Relaxed structures: Pnma TlAgTe(100) on I4122 CdAs2(100)

1 cell of TlAgTe(100) on 1 of CdAs2(100), with [010] along [001]; the film is strained by +2.1% and −3.6% in the plane and +1.1% along its normal. The learned potential PET-MAD placed the film on the substrate, for up to three pairs of terminations. DFT then relaxed up to 6 Å on each side of the interface, with the rest of the substrate held and the rest of the film rigid, and the same atoms of each slab alone.

The interface (12 Ag, 24 As, 12 Cd, 12 Te and 12 Tl atoms), relaxed in r2SCAN+rVV10:
72
Lattice="4.7008 0 0 0 7.9968 0 0 0 64" pbc="T T F"
Cd 0.081 0.507 6.841
As 1.991 2.208 6.929
As 0.592 3.607 8.368
As 2.851 0.548 8.541
As 4.163 2.097 9.937
Cd 2.3 4.062 10.355
Cd 1.089 0.09 10.619
As 4.107 5.995 10.98
As 0.588 4.482 12.478
As 2.938 7.513 12.478
As 1.763 5.998 13.993
Cd 0 0 14.477
Cd 3.526 3.998 14.477
As 1.763 1.999 14.961
As 2.938 0.484 16.476
As 0.588 3.514 16.476
As 4.113 1.999 17.992
Cd 1.175 0 18.476
Cd 2.35 3.998 18.476
As 4.113 5.998 18.96
As 0.588 4.482 20.475
As 2.938 7.513 20.475
As 1.763 5.998 21.99
Cd 0 0 22.474
Cd 3.526 3.998 22.474
As 1.763 1.999 22.958
As 2.938 0.484 24.473
As 0.588 3.514 24.473
As 4.112 1.994 25.987
Cd 2.365 4.02 26.427
Cd 1.18 0.008 26.514
As 4.091 5.993 26.993
As 0.62 4.51 28.512
As 2.926 7.56 28.473
As 1.689 6.148 30
Cd 3.51 4.327 30.407
Tl 0.115 0.699 30.689
Te 2.475 2.714 32.498
Ag 0.16 4.122 32.982
Ag 2.434 0.178 33.641
Te 0.082 6.768 33.654
Tl 0.091 2.103 35.37
Tl 2.452 5.011 35.404
Ag 0.107 6.882 36.742
Te 2.459 0.422 36.946
Te 0.108 4.422 38.076
Ag 2.458 2.884 38.276
Tl 0.108 0.939 39.619
Tl 2.463 6.154 39.816
Ag 0.11 4.218 41.16
Te 2.459 2.681 41.356
Te 0.11 6.679 42.491
Ag 2.46 0.222 42.69
Tl 0.109 2.163 44.037
Tl 2.456 4.943 44.224
Ag 0.107 6.882 45.567
Te 2.459 0.422 45.77
Te 0.108 4.422 46.901
Ag 2.458 2.884 47.101
Tl 0.108 0.939 48.443
Tl 2.463 6.154 48.641
Ag 0.11 4.218 49.985
Te 2.459 2.681 50.18
Te 0.11 6.679 51.316
Ag 2.46 0.222 51.514
Tl 0.11 2.151 52.893
Tl 2.46 4.956 52.936
Ag 0.102 6.849 54.389
Te 2.454 0.415 54.594
Ag 2.47 3.015 55.478
Te 0.117 4.461 55.865
Tl 2.47 6.394 57.155

The strained slab of Pnma TlAgTe(100) alone (12 Ag, 12 Te and 12 Tl atoms), relaxed in r2SCAN+rVV10:
36
Lattice="4.7008 0 0 0 7.9968 0 0 0 40.32" pbc="T T F"
Tl 0.071 0.76 7.133
Te 2.418 2.685 8.434
Ag 0.071 4.129 8.816
Te 0.048 6.73 9.698
Ag 2.399 0.294 9.905
Tl 0.061 2.18 11.354
Tl 2.406 4.983 11.4
Ag 0.056 6.918 12.774
Te 2.408 0.458 12.977
Te 0.057 4.458 14.108
Ag 2.407 2.92 14.307
Tl 0.058 0.975 15.65
Tl 2.412 6.19 15.847
Ag 0.059 4.254 17.191
Te 2.408 2.717 17.387
Te 0.059 6.715 18.522
Ag 2.409 0.258 18.721
Tl 0.058 2.2 20.069
Tl 2.405 4.979 20.255
Ag 0.056 6.918 21.598
Te 2.408 0.458 21.801
Te 0.057 4.458 22.932
Ag 2.407 2.92 23.132
Tl 0.058 0.975 24.475
Tl 2.412 6.19 24.672
Ag 0.059 4.254 26.016
Te 2.408 2.717 26.212
Te 0.059 6.715 27.347
Ag 2.409 0.258 27.546
Tl 0.059 2.187 28.924
Tl 2.409 4.992 28.967
Ag 0.051 6.885 30.42
Te 2.403 0.451 30.625
Ag 2.419 3.051 31.509
Te 0.066 4.497 31.896
Tl 2.419 6.43 33.187

The interface (12 Ag, 24 As, 12 Cd, 12 Te and 12 Tl atoms), relaxed in r2SCAN+rVV10:
72
Lattice="4.7008 0 0 0 7.9968 0 0 0 64" pbc="T T F"
Cd 0.081 0.507 6.982
As 1.991 2.208 7.07
As 0.592 3.607 8.508
As 2.851 0.548 8.681
As 4.163 2.097 10.078
Cd 2.3 4.062 10.496
Cd 1.089 0.09 10.76
As 4.107 5.995 11.121
As 0.588 4.482 12.619
As 2.938 7.513 12.619
As 1.763 5.998 14.134
Cd 0 0 14.618
Cd 3.526 3.998 14.618
As 1.763 1.999 15.102
As 2.938 0.484 16.617
As 0.588 3.514 16.617
As 4.113 1.999 18.132
Cd 1.175 0 18.616
Cd 2.35 3.998 18.616
As 4.113 5.998 19.1
As 0.588 4.482 20.615
As 2.938 7.513 20.615
As 1.763 5.998 22.131
Cd 0 0 22.615
Cd 3.526 3.998 22.615
As 1.763 1.999 23.099
As 2.938 0.484 24.614
As 0.588 3.514 24.614
As 4.114 1.997 26.125
Cd 2.378 4.036 26.559
Cd 1.195 0.024 26.66
As 4.115 6.012 27.12
As 0.606 4.461 28.588
As 2.941 7.548 28.637
As 1.706 6.06 30.104
Cd 3.656 4.482 30.708
Tl 0.2 0.616 30.816
Ag 2.82 2.241 32.693
Te 0.489 3.679 32.9
Te 2.861 7.687 33.663
Ag 0.508 6.283 33.82
Tl 0.472 1.403 35.545
Tl 2.853 4.355 35.486
Ag 2.829 7.64 36.873
Te 0.48 6.103 37.076
Te 2.83 2.103 38.207
Ag 0.479 3.641 38.407
Tl 2.83 5.585 39.75
Tl 0.484 0.37 39.947
Ag 2.832 2.307 41.291
Te 0.48 3.844 41.487
Te 2.832 7.842 42.622
Ag 0.481 6.303 42.821
Tl 2.831 4.361 44.168
Tl 0.477 1.582 44.355
Ag 2.829 7.64 45.698
Te 0.48 6.103 45.901
Te 2.83 2.103 47.032
Ag 0.479 3.641 47.232
Tl 2.83 5.585 48.574
Tl 0.484 0.37 48.772
Ag 2.832 2.307 50.116
Te 0.48 3.844 50.311
Te 2.832 7.842 51.447
Ag 0.481 6.303 51.645
Tl 2.835 4.371 52.989
Tl 0.483 1.596 53.113
Ag 2.831 7.883 54.462
Te 0.48 6.222 54.732
Ag 0.477 3.495 55.49
Te 2.83 2.18 56.043
Tl 2.836 5.529 57.028

The strained slab of Pnma TlAgTe(100) alone (12 Ag, 12 Te and 12 Tl atoms), relaxed in r2SCAN+rVV10:
36
Lattice="4.7008 0 0 0 7.9968 0 0 0 40.32" pbc="T T F"
Tl 0.485 0.47 7.464
Te 0.486 3.678 8.434
Ag 2.836 2.317 8.916
Te 2.835 7.622 9.705
Ag 0.485 6.013 9.952
Tl 2.835 4.288 11.301
Tl 0.485 1.523 11.43
Ag 2.835 7.615 12.772
Te 0.485 6.078 12.975
Te 2.835 2.079 14.105
Ag 0.485 3.616 14.305
Tl 2.836 5.561 15.648
Tl 0.489 0.346 15.845
Ag 2.837 2.282 17.189
Te 0.486 3.819 17.385
Te 2.837 7.817 18.52
Ag 0.487 6.279 18.719
Tl 2.837 4.337 20.066
Tl 0.483 1.557 20.253
Ag 2.835 7.615 21.596
Te 0.485 6.078 21.799
Te 2.835 2.079 22.93
Ag 0.485 3.616 23.13
Tl 2.836 5.561 24.473
Tl 0.489 0.346 24.67
Ag 2.837 2.282 26.014
Te 0.486 3.819 26.209
Te 2.837 7.817 27.345
Ag 0.487 6.279 27.543
Tl 2.84 4.346 28.887
Tl 0.489 1.571 29.011
Ag 2.836 7.858 30.361
Te 0.486 6.198 30.63
Ag 0.483 3.471 31.388
Te 2.835 2.156 31.941
Tl 2.841 5.505 32.926
